Relaxed point defects in Mo2SeTe3 (P21/m)

Each is one defect in a periodic cell, named by the atoms that it adds and removes. Nearby atoms may have rearranged, and its site needn't be the most stable one. Unless it was free, the lattice is the bulk crystal's, which may come from another functional.

One Se vacancy (Mo24Se11Te36, charge -2), loosely relaxed in r2SCAN+rVV10:
71
Lattice="-12.0503 0 0.0607 -6.0252 10.4412 0.0303 0.1217 0 -14.0403" pbc="T T T"
Te -0.395 0.867 -12.43
Te -6.589 4.342 -12.387
Te -12.529 7.835 -12.359
Te -6.509 7.838 -12.363
Te -6.66 0.925 -12.326
Te -12.416 4.277 -12.305
Se -3.469 2.621 -12.207
Se -3.473 6.094 -12.214
Se -15.579 9.597 -12.166
Se -9.494 9.589 -12.189
Se -9.48 6.05 -12.141
Mo -2.484 0.873 -10.616
Mo -5.446 2.664 -10.607
Mo -2.498 4.362 -10.615
Mo -11.438 6.108 -10.557
Mo -5.439 6.079 -10.594
Mo -8.552 7.851 -10.561
Mo -11.46 9.586 -10.582
Mo -5.438 9.574 -10.563
Mo -8.752 0.873 -10.518
Mo -11.342 2.485 -10.512
Mo -8.51 4.398 -10.451
Mo -14.578 7.849 -10.55
Te -6.545 0.889 -8.853
Te -0.457 0.877 -8.794
Te -3.454 2.619 -8.771
Te -12.473 4.313 -8.796
Te -6.451 4.362 -8.755
Te -3.444 6.093 -8.752
Te -6.49 7.815 -8.79
Te -12.508 7.853 -8.784
Te -9.49 6.128 -8.67
Te -9.497 9.603 -8.717
Te -9.458 2.654 -8.631
Te -15.515 9.559 -8.642
Te -8.465 0.858 -5.263
Te -2.441 0.864 -5.275
Te -8.458 4.351 -5.257
Te -8.468 7.831 -5.251
Te -11.472 2.606 -5.175
Te -5.442 2.603 -5.196
Te -14.489 4.343 -5.217
Te -11.475 6.087 -5.168
Te -5.441 6.089 -5.203
Te -14.487 7.819 -5.215
Te -11.471 9.568 -5.168
Te -17.498 9.568 -5.149
Mo -12.503 0.858 -3.365
Mo -6.495 0.861 -3.395
Mo -9.413 2.6 -3.405
Mo -3.389 2.607 -3.409
Mo -12.509 4.342 -3.36
Mo -6.482 4.346 -3.396
Mo -15.445 6.08 -3.354
Mo -9.419 6.084 -3.391
Mo -12.504 7.825 -3.357
Mo -6.483 7.827 -3.399
Mo -15.45 9.567 -3.364
Mo -9.419 9.565 -3.383
Se -8.46 0.864 -1.794
Se -2.421 0.863 -1.818
Se -14.472 4.346 -1.753
Se -8.452 4.341 -1.8
Se -14.48 7.827 -1.762
Se -8.45 7.823 -1.791
Te -11.429 2.598 -1.565
Te -5.428 2.602 -1.589
Te -11.442 6.079 -1.559
Te -5.425 6.086 -1.59
Te -11.45 9.571 -1.555
Te -17.47 9.561 -1.535

One Se vacancy (Mo24Se11Te36, charge -1, atomic moments summing to 0.9 μB), loosely relaxed in r2SCAN+rVV10:
71
Lattice="-12.0503 0 0.0607 -6.0252 10.4412 0.0303 0.1217 0 -14.0403" pbc="T T T"
Te -12.445 0.894 -12.355
Te -6.634 0.91 -12.359
Te -6.587 4.338 -12.381
Te -12.53 7.828 -12.36
Te -6.508 7.84 -12.373
Te -12.44 4.295 -12.343
Se -3.483 2.618 -12.206
Se -9.499 6.06 -12.155
Se -3.478 6.089 -12.211
Se -9.495 9.59 -12.185
Se -15.557 9.606 -12.141
Mo -2.488 0.882 -10.616
Mo -5.466 2.629 -10.61
Mo -2.498 4.354 -10.617
Mo -11.456 6.08 -10.565
Mo -5.444 6.08 -10.596
Mo -8.552 7.845 -10.57
Mo -11.467 9.587 -10.581
Mo -8.65 0.866 -10.501
Mo -11.366 2.572 -10.518
Mo -8.547 4.39 -10.483
Mo -14.57 7.837 -10.546
Mo -17.487 9.586 -10.514
Te -6.51 0.874 -8.81
Te -0.447 0.893 -8.811
Te -3.465 2.616 -8.774
Te -12.49 4.323 -8.774
Te -6.467 4.353 -8.767
Te -3.452 6.084 -8.755
Te -12.505 7.842 -8.788
Te -6.488 7.824 -8.8
Te -9.459 2.637 -8.653
Te -9.494 6.124 -8.674
Te -9.493 9.6 -8.726
Te -15.509 9.556 -8.647
Te -8.462 0.859 -5.253
Te -2.442 0.864 -5.271
Te -8.46 4.348 -5.251
Te -11.474 2.607 -5.17
Te -5.443 2.605 -5.197
Te -14.49 4.342 -5.211
Te -11.474 6.087 -5.165
Te -5.443 6.088 -5.197
Te -14.487 7.819 -5.213
Te -8.465 7.829 -5.243
Te -11.471 9.565 -5.165
Te -17.498 9.566 -5.137
Mo -12.505 0.864 -3.361
Mo -6.483 0.863 -3.393
Mo -9.417 2.602 -3.4
Mo -3.395 2.604 -3.409
Mo -12.505 4.343 -3.358
Mo -6.48 4.344 -3.394
Mo -15.445 6.082 -3.351
Mo -9.42 6.083 -3.388
Mo -12.505 7.824 -3.356
Mo -6.481 7.824 -3.392
Mo -15.445 9.564 -3.359
Mo -9.421 9.566 -3.381
Se -8.455 0.865 -1.797
Se -2.423 0.865 -1.816
Se -14.473 4.344 -1.754
Se -8.452 4.341 -1.798
Se -14.477 7.826 -1.759
Se -8.451 7.823 -1.79
Te -11.432 2.601 -1.562
Te -5.427 2.603 -1.586
Te -11.442 6.081 -1.556
Te -5.423 6.083 -1.588
Te -11.448 9.568 -1.554
Te -17.469 9.564 -1.531

One Te vacancy (Mo24Se12Te35, charge -2), relaxed in r2SCAN+rVV10:
71
Lattice="-12.0503 0 0.0607 -6.0252 10.4412 0.0303 0.1217 0 -14.0403" pbc="T T T"
Te -6.496 0.857 -12.389
Te -6.517 7.813 -12.363
Te -12.455 0.937 -12.271
Se -9.456 2.59 -12.309
Te -6.561 4.343 -12.342
Te -12.529 4.353 -12.346
Te -12.524 7.844 -12.333
Se -3.452 2.615 -12.153
Se -9.499 6.111 -12.172
Se -15.52 9.517 -12.167
Se -3.463 6.079 -12.147
Se -9.471 9.589 -12.125
Mo -8.607 0.856 -10.691
Mo -2.487 0.886 -10.561
Mo -5.44 2.595 -10.577
Mo -11.247 2.789 -10.582
Mo -8.736 4.309 -10.626
Mo -2.475 4.351 -10.551
Mo -11.466 6.095 -10.554
Mo -5.454 6.086 -10.569
Mo -5.401 9.52 -10.588
Mo -14.546 7.843 -10.508
Mo -8.539 7.821 -10.532
Mo -11.455 9.577 -10.537
Te -6.604 0.907 -8.83
Te -12.343 0.967 -8.817
Te -6.629 4.293 -8.846
Te -6.477 7.823 -8.77
Te -3.459 2.614 -8.709
Te -12.407 4.351 -8.707
Te -9.521 6.01 -8.672
Te -3.462 6.097 -8.712
Te -12.491 7.839 -8.745
Te -9.469 9.582 -8.675
Te -15.505 9.664 -8.672
Te -2.44 0.868 -5.286
Te -8.473 7.824 -5.251
Te -8.48 0.881 -5.243
Te -11.468 2.612 -5.164
Te -5.461 2.611 -5.201
Te -14.496 4.347 -5.223
Te -8.481 4.338 -5.243
Te -11.476 6.094 -5.17
Te -5.458 6.086 -5.2
Te -14.498 7.833 -5.221
Te -11.481 9.577 -5.171
Te -17.504 9.571 -5.142
Mo -12.515 0.868 -3.365
Mo -6.492 0.87 -3.391
Mo -9.43 2.61 -3.368
Mo -3.402 2.605 -3.425
Mo -6.492 4.349 -3.391
Mo -12.515 4.354 -3.368
Mo -15.455 6.087 -3.363
Mo -9.43 6.088 -3.387
Mo -12.512 7.83 -3.366
Mo -6.488 7.827 -3.395
Mo -15.456 9.572 -3.358
Mo -9.427 9.572 -3.394
Se -8.459 0.863 -1.784
Se -2.433 0.869 -1.823
Se -14.487 4.349 -1.766
Se -8.458 4.355 -1.783
Se -14.485 7.828 -1.766
Se -8.46 7.833 -1.796
Te -11.467 2.611 -1.558
Te -5.424 2.61 -1.589
Te -11.456 6.091 -1.564
Te -5.426 6.087 -1.589
Te -11.449 9.569 -1.563
Te -17.483 9.568 -1.529

One Te vacancy (Mo24Se12Te35, charge -1, atomic moments summing to 0.9 μB), loosely relaxed in r2SCAN+rVV10:
71
Lattice="-12.0503 0 0.0607 -6.0252 10.4412 0.0303 0.1217 0 -14.0403" pbc="T T T"
Te -6.495 0.87 -12.391
Te -0.45 0.914 -12.386
Te -6.531 4.352 -12.37
Te -6.51 7.83 -12.36
Se -9.46 2.602 -12.301
Te -12.515 4.33 -12.337
Te -12.529 7.843 -12.327
Se -3.46 2.617 -12.155
Se -9.491 6.104 -12.177
Se -3.463 6.08 -12.153
Se -15.522 9.55 -12.152
Se -9.488 9.59 -12.122
Mo -8.592 0.897 -10.658
Mo -2.489 0.889 -10.562
Mo -5.447 2.612 -10.576
Mo -11.285 2.656 -10.599
Mo -8.658 4.306 -10.643
Mo -2.478 4.345 -10.557
Mo -11.453 6.081 -10.558
Mo -5.448 6.09 -10.568
Mo -14.558 7.844 -10.51
Mo -8.539 7.824 -10.538
Mo -17.478 9.584 -10.525
Mo -11.469 9.587 -10.534
Te -12.387 0.946 -8.77
Te -6.587 0.918 -8.809
Te -6.606 4.308 -8.822
Te -6.474 7.84 -8.777
Te -3.468 2.619 -8.71
Te -12.39 4.31 -8.746
Te -9.499 6.001 -8.691
Te -3.458 6.093 -8.713
Te -12.494 7.826 -8.748
Te -9.48 9.579 -8.68
Te -15.51 9.665 -8.678
Te -2.443 0.869 -5.281
Te -8.481 0.882 -5.24
Te -11.468 2.612 -5.161
Te -5.459 2.612 -5.197
Te -14.495 4.349 -5.218
Te -8.479 4.338 -5.24
Te -11.478 6.091 -5.167
Te -5.457 6.088 -5.199
Te -14.5 7.834 -5.217
Te -8.472 7.824 -5.249
Te -11.481 9.577 -5.17
Te -17.504 9.573 -5.138
Mo -12.515 0.869 -3.364
Mo -6.492 0.87 -3.391
Mo -9.429 2.61 -3.367
Mo -3.403 2.608 -3.422
Mo -6.492 4.35 -3.39
Mo -12.516 4.351 -3.364
Mo -15.454 6.089 -3.36
Mo -9.428 6.088 -3.386
Mo -12.515 7.832 -3.366
Mo -6.489 7.829 -3.394
Mo -15.455 9.572 -3.356
Mo -9.427 9.57 -3.393
Se -8.458 0.864 -1.783
Se -2.436 0.869 -1.824
Se -14.487 4.35 -1.763
Se -8.458 4.355 -1.782
Se -14.485 7.829 -1.764
Se -8.46 7.832 -1.794
Te -11.465 2.609 -1.56
Te -5.424 2.61 -1.591
Te -11.456 6.093 -1.563
Te -5.426 6.089 -1.59
Te -11.45 9.569 -1.564
Te -17.482 9.568 -1.53

One Mo vacancy (Mo23Se12Te36, charge -4), relaxed in r2SCAN+rVV10:
71
Lattice="-12.0503 0 0.0607 -6.0252 10.4412 0.0303 0.1217 0 -14.0403" pbc="T T T"
Te -6.45 0.86 -12.376
Te -6.456 4.366 -12.384
Te -12.557 7.849 -12.364
Te -6.523 7.888 -12.407
Te -12.43 1.064 -12.177
Se -3.47 2.612 -12.159
Te -12.602 4.287 -12.218
Se -3.522 6.155 -12.203
Se -9.493 9.55 -12.189
Se -9.515 6.039 -12.132
Se -15.511 9.588 -12.11
Se -9.458 2.534 -12.027
Mo -2.592 0.808 -10.578
Mo -5.432 2.613 -10.567
Mo -8.439 4.303 -10.573
Mo -2.643 4.445 -10.575
Mo -11.538 6.137 -10.573
Mo -5.466 6.153 -10.575
Mo -8.528 7.837 -10.569
Mo -5.416 9.508 -10.568
Mo -8.415 0.797 -10.531
Mo -14.566 7.845 -10.513
Mo -11.433 9.548 -10.544
Te -12.401 1.084 -8.993
Te -12.576 4.352 -8.774
Te -6.459 4.356 -8.766
Te -9.517 6.023 -8.769
Te -6.417 0.851 -8.744
Te -9.394 2.565 -8.655
Te -3.443 2.605 -8.733
Te -3.501 6.142 -8.69
Te -12.518 7.814 -8.731
Te -6.517 7.856 -8.748
Te -9.467 9.529 -8.667
Te -15.515 9.585 -8.647
Te -8.47 0.861 -5.284
Te -2.425 0.858 -5.319
Te -14.488 4.338 -5.259
Te -8.47 4.343 -5.279
Te -8.467 7.819 -5.273
Te -11.47 2.609 -5.193
Te -5.443 2.604 -5.211
Te -11.468 6.081 -5.193
Te -5.451 6.089 -5.207
Te -14.49 7.819 -5.235
Te -17.502 9.577 -5.167
Te -11.468 9.564 -5.179
Mo -12.517 0.865 -3.379
Mo -6.498 0.86 -3.413
Mo -9.411 2.599 -3.411
Mo -3.373 2.594 -3.436
Mo -12.524 4.345 -3.386
Mo -6.502 4.344 -3.41
Mo -15.435 6.07 -3.379
Mo -9.416 6.081 -3.393
Mo -12.508 7.811 -3.379
Mo -6.491 7.837 -3.407
Mo -15.445 9.566 -3.374
Mo -9.405 9.57 -3.405
Se -8.457 0.863 -1.804
Se -2.419 0.862 -1.823
Se -14.475 4.338 -1.77
Se -8.459 4.334 -1.797
Se -14.479 7.818 -1.779
Se -8.454 7.826 -1.8
Te -11.446 2.607 -1.574
Te -5.42 2.601 -1.615
Te -11.457 6.069 -1.564
Te -5.424 6.083 -1.616
Te -11.446 9.561 -1.586
Te -17.474 9.576 -1.538

One Mo vacancy (Mo23Se12Te36, charge -2), relaxed in r2SCAN+rVV10:
71
Lattice="-12.0503 0 0.0607 -6.0252 10.4412 0.0303 0.1217 0 -14.0403" pbc="T T T"
Te -6.47 0.843 -12.388
Te -6.468 4.372 -12.384
Te -12.545 7.832 -12.365
Te -6.506 7.93 -12.386
Te -12.637 4.272 -12.283
Te -12.387 1.159 -12.205
Se -3.53 2.592 -12.223
Se -3.52 6.131 -12.22
Se -15.503 9.548 -12.151
Se -9.459 9.592 -12.169
Se -9.449 2.51 -12.07
Se -9.525 6.013 -12.106
Mo -2.558 0.926 -10.592
Mo -5.45 2.603 -10.58
Mo -8.452 4.235 -10.579
Mo -2.689 4.356 -10.613
Mo -11.585 6.082 -10.575
Mo -5.444 6.156 -10.584
Mo -8.525 7.848 -10.572
Mo -11.424 9.563 -10.554
Mo -8.446 0.731 -10.547
Mo -14.562 7.823 -10.527
Mo -17.408 9.607 -10.517
Te -12.352 1.18 -8.922
Te -12.586 4.277 -8.862
Te -6.438 0.84 -8.755
Te -6.46 4.365 -8.78
Te -9.521 6.008 -8.782
Te -12.505 7.819 -8.752
Te -6.488 7.903 -8.785
Te -9.393 2.523 -8.681
Te -3.493 2.604 -8.713
Te -3.481 6.106 -8.708
Te -9.434 9.583 -8.701
Te -15.497 9.547 -8.635
Te -8.466 0.857 -5.259
Te -2.434 0.864 -5.286
Te -8.468 4.341 -5.264
Te -8.469 7.818 -5.252
Te -11.469 2.612 -5.177
Te -5.45 2.604 -5.2
Te -14.494 4.34 -5.226
Te -11.475 6.083 -5.181
Te -5.451 6.092 -5.203
Te -14.492 7.821 -5.218
Te -11.47 9.563 -5.169
Te -17.498 9.578 -5.143
Mo -12.506 0.873 -3.365
Mo -6.489 0.859 -3.397
Mo -9.413 2.603 -3.398
Mo -3.395 2.6 -3.421
Mo -12.511 4.349 -3.369
Mo -6.49 4.347 -3.402
Mo -15.45 6.08 -3.362
Mo -9.427 6.075 -3.39
Mo -12.508 7.817 -3.366
Mo -6.484 7.832 -3.398
Mo -15.447 9.565 -3.357
Mo -9.417 9.565 -3.392
Se -8.453 0.866 -1.793
Se -2.424 0.865 -1.822
Se -14.479 4.343 -1.765
Se -8.454 4.34 -1.793
Se -14.479 7.821 -1.765
Se -8.456 7.821 -1.797
Te -11.439 2.613 -1.563
Te -5.429 2.604 -1.599
Te -11.453 6.077 -1.554
Te -5.429 6.087 -1.598
Te -11.444 9.56 -1.567
Te -17.476 9.576 -1.529

One Mo vacancy (Mo23Se12Te36, charge -3, atomic moments summing to 2.5 μB), relaxed in r2SCAN+rVV10:
71
Lattice="-12.0503 0 0.0607 -6.0252 10.4412 0.0303 0.1217 0 -14.0403" pbc="T T T"
Te -6.479 0.869 -12.37
Te -6.453 4.369 -12.39
Te -12.569 7.858 -12.367
Te -6.525 7.881 -12.373
Te -0.471 0.975 -12.329
Te -12.611 4.336 -12.323
Se -3.532 6.203 -12.241
Se -9.533 9.48 -12.221
Se -3.425 2.607 -12.139
Se -9.508 6.013 -12.122
Se -15.515 9.607 -12.132
Se -9.505 2.578 -11.993
Mo -2.57 0.694 -10.617
Mo -5.435 2.622 -10.578
Mo -8.424 4.285 -10.555
Mo -2.613 4.53 -10.625
Mo -11.535 6.15 -10.579
Mo -5.445 6.133 -10.578
Mo -8.561 7.82 -10.558
Mo -8.464 0.81 -10.523
Mo -14.587 7.864 -10.519
Mo -17.444 9.566 -10.517
Mo -11.44 9.562 -10.547
Te -12.461 1.019 -8.886
Te -12.523 4.269 -8.904
Te -6.425 0.867 -8.754
Te -3.392 2.611 -8.808
Te -6.428 4.357 -8.754
Te -6.5 7.868 -8.781
Te -9.517 6.012 -8.749
Te -3.481 6.147 -8.683
Te -12.525 7.829 -8.739
Te -9.368 2.583 -8.606
Te -9.484 9.517 -8.649
Te -15.517 9.595 -8.637
Te -8.465 0.859 -5.27
Te -2.432 0.86 -5.303
Te -8.464 4.344 -5.27
Te -8.466 7.817 -5.256
Te -11.469 2.61 -5.183
Te -5.438 2.605 -5.207
Te -14.484 4.34 -5.243
Te -11.471 6.081 -5.184
Te -5.446 6.09 -5.203
Te -14.488 7.823 -5.223
Te -17.497 9.578 -5.153
Te -11.47 9.564 -5.172
Mo -12.514 0.867 -3.372
Mo -6.488 0.862 -3.405
Mo -9.409 2.603 -3.405
Mo -3.379 2.599 -3.428
Mo -12.514 4.348 -3.372
Mo -6.488 4.343 -3.404
Mo -15.439 6.076 -3.369
Mo -9.42 6.077 -3.39
Mo -12.507 7.816 -3.369
Mo -6.481 7.834 -3.4
Mo -15.445 9.566 -3.362
Mo -9.413 9.569 -3.396
Se -8.453 0.867 -1.799
Se -2.42 0.864 -1.82
Se -14.471 4.342 -1.765
Se -8.451 4.338 -1.795
Se -14.479 7.82 -1.769
Se -8.452 7.825 -1.799
Te -11.44 2.607 -1.568
Te -5.416 2.602 -1.603
Te -11.451 6.076 -1.554
Te -5.423 6.084 -1.605
Te -11.446 9.563 -1.573
Te -17.475 9.578 -1.528

One Mo vacancy (Mo23Se12Te36, charge -1, atomic moments summing to 0.9 μB), loosely relaxed in r2SCAN+rVV10:
71
Lattice="-12.0503 0 0.0607 -6.0252 10.4412 0.0303 0.1217 0 -14.0403" pbc="T T T"
Te -6.458 0.842 -12.388
Te -6.466 4.372 -12.386
Te -12.546 7.811 -12.375
Te -6.515 7.92 -12.401
Te -12.47 1.127 -12.255
Te -12.621 4.234 -12.298
Se -3.536 2.597 -12.228
Se -3.515 6.127 -12.226
Se -9.478 9.578 -12.176
Se -9.438 2.541 -12.052
Se -9.511 6.019 -12.124
Se -15.511 9.576 -12.145
Mo -8.445 0.789 -10.56
Mo -2.575 0.917 -10.601
Mo -5.447 2.604 -10.577
Mo -8.445 4.268 -10.567
Mo -2.673 4.349 -10.618
Mo -11.551 6.059 -10.585
Mo -5.44 6.154 -10.592
Mo -8.526 7.844 -10.576
Mo -11.438 9.542 -10.56
Mo -14.566 7.828 -10.539
Mo -17.463 9.641 -10.539
Te -12.389 1.151 -8.899
Te -12.558 4.226 -8.89
Te -6.435 0.835 -8.762
Te -6.445 4.372 -8.773
Te -9.511 6.025 -8.766
Te -12.511 7.795 -8.759
Te -6.49 7.907 -8.792
Te -3.493 2.607 -8.709
Te -3.478 6.108 -8.718
Te -15.511 9.572 -8.668
Te -9.449 9.577 -8.702
Te -9.337 2.552 -8.634
Te -8.465 0.854 -5.251
Te -2.435 0.863 -5.28
Te -8.464 4.345 -5.256
Te -11.467 2.611 -5.171
Te -5.449 2.603 -5.195
Te -14.492 4.342 -5.219
Te -11.474 6.083 -5.172
Te -5.448 6.093 -5.198
Te -14.492 7.824 -5.21
Te -8.467 7.82 -5.246
Te -11.47 9.562 -5.164
Te -17.497 9.576 -5.137
Mo -12.506 0.872 -3.361
Mo -6.487 0.858 -3.392
Mo -9.41 2.603 -3.395
Mo -3.395 2.601 -3.417
Mo -12.51 4.346 -3.364
Mo -6.487 4.348 -3.396
Mo -15.449 6.081 -3.356
Mo -9.423 6.078 -3.385
Mo -12.508 7.818 -3.36
Mo -6.483 7.832 -3.392
Mo -9.417 9.564 -3.387
Mo -15.448 9.566 -3.349
Se -8.452 0.868 -1.788
Se -2.424 0.865 -1.82
Se -14.478 4.342 -1.762
Se -8.451 4.34 -1.79
Se -14.48 7.823 -1.76
Se -8.454 7.822 -1.792
Te -11.434 2.611 -1.565
Te -5.427 2.604 -1.598
Te -11.45 6.076 -1.554
Te -5.427 6.088 -1.594
Te -11.444 9.56 -1.563
Te -17.477 9.577 -1.525

One interstitial Se atom (Mo24Se13Te36, charge -2), relaxed in r2SCAN+rVV10:
73
Lattice="-12.0503 0 0.0607 -6.0252 10.4412 0.0303 0.1217 0 -14.0403" pbc="T T T"
Te -6.505 0.868 -12.282
Te -0.469 0.893 -12.291
Te -12.512 4.352 -12.251
Te -6.484 4.354 -12.275
Te -12.527 7.841 -12.251
Te -6.49 7.791 -12.25
Se -9.509 2.623 -12.052
Se -3.463 2.598 -12.066
Se -3.482 6.082 -12.079
Se -9.485 6.107 -12.037
Se -15.531 9.571 -12.011
Se -9.536 9.568 -11.931
Mo -8.534 0.888 -10.462
Mo -5.444 2.603 -10.476
Mo -8.514 4.351 -10.458
Mo -2.489 4.358 -10.488
Mo -5.453 9.566 -10.475
Mo -2.496 0.877 -10.447
Mo -11.443 2.652 -10.393
Mo -11.468 6.103 -10.448
Mo -5.412 6.051 -10.417
Mo -14.556 7.82 -10.432
Mo -8.518 7.82 -10.411
Mo -11.517 9.579 -10.392
Te -6.5 0.887 -8.66
Te -0.435 0.878 -8.696
Te -6.475 4.327 -8.66
Te -6.458 7.82 -8.658
Te -9.463 2.622 -8.59
Te -3.461 2.632 -8.626
Te -12.5 4.371 -8.634
Te -15.48 6.086 -8.553
Te -9.488 6.075 -8.592
Te -12.523 7.821 -8.635
Te -15.497 9.575 -8.58
Te -9.496 9.572 -8.572
Te -8.456 0.872 -5.351
Te -2.444 0.896 -5.423
Te -8.467 4.326 -5.362
Te -8.469 7.811 -5.386
Te -11.461 2.627 -5.277
Te -5.475 2.623 -5.316
Te -14.491 4.379 -5.336
Te -11.488 6.087 -5.282
Te -5.434 6.078 -5.307
Te -14.475 7.82 -5.325
Te -17.482 9.573 -5.261
Te -11.494 9.574 -5.285
Mo -3.421 2.657 -3.585
Mo -9.426 9.579 -3.559
Mo -12.509 0.875 -3.513
Mo -6.479 0.873 -3.498
Mo -9.416 2.599 -3.487
Mo -12.523 4.351 -3.472
Mo -6.5 4.356 -3.5
Mo -15.436 6.099 -3.459
Mo -9.438 6.051 -3.547
Mo -12.499 7.828 -3.465
Mo -6.481 7.836 -3.537
Mo -15.415 9.563 -3.5
Se -2.443 0.912 -2.038
Se -8.464 7.811 -2.002
Se -8.452 0.853 -1.899
Se -14.487 4.35 -1.87
Se -8.463 4.351 -1.896
Se -14.47 7.843 -1.865
Te -11.461 2.598 -1.677
Te -5.422 2.624 -1.703
Te -11.446 6.082 -1.665
Te -5.431 6.108 -1.709
Te -17.475 9.579 -1.661
Te -11.41 9.577 -1.678
Se -7.886 9.568 -0.01

One interstitial Se atom (Mo24Se13Te36, charge -1, atomic moments summing to 0.8 μB), relaxed in r2SCAN+rVV10:
73
Lattice="-12.0503 0 0.0607 -6.0252 10.4412 0.0303 0.1217 0 -14.0403" pbc="T T T"
Te -6.53 0.895 -12.292
Te -0.477 0.976 -12.277
Te -12.528 4.385 -12.257
Te -6.513 4.376 -12.3
Te -12.548 7.87 -12.258
Te -6.55 7.877 -12.275
Se -3.483 2.626 -12.081
Se -9.528 2.655 -12.051
Se -3.491 6.111 -12.104
Se -9.52 6.136 -12.048
Se -15.547 9.611 -12.025
Se -9.585 9.617 -11.939
Mo -8.549 0.916 -10.466
Mo -2.518 0.914 -10.453
Mo -5.462 2.633 -10.493
Mo -8.536 4.388 -10.468
Mo -2.512 4.384 -10.503
Mo -11.491 6.131 -10.451
Mo -5.437 6.093 -10.472
Mo -5.469 9.628 -10.492
Mo -11.46 2.696 -10.39
Mo -14.581 7.851 -10.446
Mo -8.57 7.864 -10.428
Mo -11.547 9.612 -10.396
Te -6.516 0.924 -8.664
Te -0.455 0.916 -8.695
Te -6.486 4.373 -8.689
Te -6.484 7.859 -8.699
Te -9.474 2.655 -8.591
Te -3.483 2.663 -8.633
Te -12.531 4.407 -8.633
Te -9.507 6.109 -8.599
Te -3.469 6.113 -8.64
Te -12.551 7.848 -8.64
Te -15.521 9.602 -8.591
Te -9.523 9.608 -8.577
Te -2.424 0.857 -5.374
Te -8.436 4.289 -5.364
Te -8.447 7.772 -5.379
Te -8.426 0.848 -5.349
Te -11.447 2.594 -5.266
Te -5.439 2.591 -5.292
Te -14.483 4.334 -5.305
Te -5.415 6.045 -5.3
Te -11.483 6.05 -5.282
Te -14.458 7.782 -5.323
Te -17.458 9.543 -5.259
Te -11.47 9.543 -5.276
Mo -9.427 6.002 -3.552
Mo -12.462 0.833 -3.488
Mo -6.452 0.843 -3.486
Mo -9.395 2.572 -3.485
Mo -3.403 2.616 -3.529
Mo -12.502 4.318 -3.456
Mo -6.476 4.325 -3.486
Mo -12.48 7.797 -3.462
Mo -6.45 7.796 -3.532
Mo -15.386 9.534 -3.502
Mo -9.412 9.513 -3.536
Mo -15.425 6.07 -3.443
Se -2.404 0.832 -2.008
Se -8.446 7.731 -2.004
Se -8.428 0.825 -1.897
Se -8.446 4.318 -1.894
Se -14.447 7.815 -1.862
Se -14.465 4.33 -1.848
Te -11.429 2.571 -1.662
Te -5.415 2.592 -1.674
Te -11.424 6.052 -1.661
Te -5.415 6.077 -1.689
Te -17.404 9.531 -1.669
Te -11.4 9.535 -1.662
Se -7.834 9.564 -0.026

One interstitial Te atom (Mo24Se12Te37, charge -2), relaxed in r2SCAN+rVV10:
73
Lattice="-12.0503 0 0.0607 -6.0252 10.4412 0.0303 0.1217 0 -14.0403" pbc="T T T"
Te -6.504 0.863 -12.252
Te -0.471 0.9 -12.232
Te -6.477 4.345 -12.246
Te -12.51 4.357 -12.224
Te -12.527 7.845 -12.221
Te -6.486 7.781 -12.192
Se -3.478 6.076 -12.056
Se -9.507 2.629 -12.032
Se -3.459 2.583 -12.028
Se -9.479 6.122 -12.003
Se -15.536 9.57 -11.977
Se -9.55 9.568 -11.786
Mo -2.492 4.354 -10.461
Mo -8.533 0.894 -10.438
Mo -2.491 0.899 -10.37
Mo -5.442 2.594 -10.442
Mo -11.436 2.655 -10.368
Mo -8.517 4.354 -10.433
Mo -5.403 6.046 -10.387
Mo -11.465 6.109 -10.418
Mo -14.555 7.813 -10.406
Mo -5.452 9.564 -10.429
Mo -8.511 7.795 -10.335
Mo -11.551 9.58 -10.329
Te -12.468 0.885 -8.586
Te -6.514 0.897 -8.617
Te -9.462 2.625 -8.568
Te -3.468 2.649 -8.581
Te -6.476 4.327 -8.637
Te -12.5 4.37 -8.614
Te -12.535 7.808 -8.594
Te -6.442 7.812 -8.609
Te -15.488 9.575 -8.557
Te -15.477 6.084 -8.527
Te -9.496 6.056 -8.546
Te -9.507 9.57 -8.514
Te -2.434 0.916 -5.472
Te -8.454 0.871 -5.37
Te -8.457 4.312 -5.398
Te -14.48 4.392 -5.373
Te -8.463 7.795 -5.436
Te -11.443 2.638 -5.311
Te -5.478 2.626 -5.349
Te -11.492 6.086 -5.316
Te -5.416 6.068 -5.347
Te -14.471 7.825 -5.348
Te -17.462 9.575 -5.305
Te -11.502 9.575 -5.332
Mo -12.49 0.878 -3.568
Mo -3.422 2.686 -3.632
Mo -9.44 6.022 -3.594
Mo -6.457 7.833 -3.598
Mo -9.433 9.585 -3.634
Mo -6.471 0.872 -3.529
Mo -9.404 2.601 -3.51
Mo -12.523 4.352 -3.503
Mo -6.502 4.36 -3.531
Mo -15.424 6.098 -3.487
Mo -12.491 7.83 -3.498
Mo -15.409 9.562 -3.52
Se -2.437 0.938 -2.141
Se -8.456 7.789 -2.119
Se -8.44 0.853 -1.924
Se -8.458 4.349 -1.92
Se -14.483 4.356 -1.896
Se -14.457 7.843 -1.892
Te -11.459 2.595 -1.71
Te -5.42 2.631 -1.735
Te -11.441 6.079 -1.697
Te -5.425 6.114 -1.743
Te -17.486 9.578 -1.694
Te -11.387 9.578 -1.714
Te -8.118 9.549 -0.019
